Cu2InSbO6 (R3)

Cu2InSbO6 was modelled from Mg2InSbO6 (R3; itself a constructed crystal) by replacing Mg by Cu.

Method
r2SCAN: meta-GGA DFT (our DFT code), gave the structure
PBEsol: plane-wave DFT (our DFT code), relaxed for itself
PET-OMat-S: machine-learned potential, relaxed for itself

Computing times, on virtual CPUs of a shared AMD EPYC server
Method | k-points | One run
r2SCAN (our DFT code) | 8×8×8 | 2.1 min on 2 CPUs
r2SCAN (VASP) | 8×8×8 | not given
PBEsol (our DFT code) | 8×8×8 | 3.2 min on 1 CPU
TASK (VASP) | 8×8×8 | not given
PET-OMat-S | n/a | under 1 s on 1 CPU
PBEsol+DMFT (w2dynamics) | 8×8×8 | not given
One run is the wall time to compute the 10-atom cell from scratch, at fixed geometry with those k-points, plus any analysis of its bands, orbitals and charges, which differs between methods. DMFT's k-points and times are for primitive cells, which can have fewer atoms, and one run covers its bands and all the iterations of its loop.

r2SCAN often misses the gap of magnetic compounds like this one. Bulk Cu2InSbO6 was computed with parallel spins. At its relaxed geometry under PBEsol, one antiparallel start ends within 15 meV per magnetic atom, so the true order is left open.

Properties
Method | Formation energy (eV/atom) | Spin moment per atom (μB) | Volume per atom (Å³)
r2SCAN | −1.235 | 0.20 | 11.17
PBEsol | −1.083 | 0.20 | 11.16
PET-OMat-S | n/a | n/a | 11.60

It has no band gap in r2SCAN. Local-orbital LDA in the program SIESTA disagrees on the spin moment per atom, giving 0.00 μB. The hybrid HSE06 in our DFT code has no result, as its electronic state failed the program's own checks. Dynamical mean-field theory (PBEsol+DMFT in w2dynamics; U = 9.4 eV and J = 0.98 eV on Cu d; a static U of 8 eV on O p and 2 eV on Sb p) describes the paramagnet at 600 K. Such results depend on U and J, and a gap is typically 0.6 eV off. The paramagnet is an insulator, whose gap is set by a wide band with few states. It has a gap of about 2.5 eV and unscreened d moments of up to 0.9 μB.

Stability
At 0 K, PET-OMat-S finds it unstable against strain.

Structure
The crystal is trigonal (R3). Its primitive cell in POSCAR format:
Cu2InSbO6
1.0
2.6163 1.5105 4.7123
-2.6163 1.5105 4.7123
0 -3.021 4.7123
O Cu In Sb
6 2 1 1
Direct
0.1097 0.6957 0.3772
0.6957 0.3772 0.1097
0.3772 0.1097 0.6957
0.5802 0.9158 0.2053
0.9158 0.2053 0.5802
0.2053 0.5802 0.9158
0.9955 0.9955 0.9955
0.505 0.505 0.505
0.7903 0.7903 0.7903
0.3003 0.3003 0.3003

In has 6 O at 2.12 to 2.26 Å; Cu has 6 O at 2.02 to 2.19 Å; Sb has 6 O at 1.98 to 2.03 Å.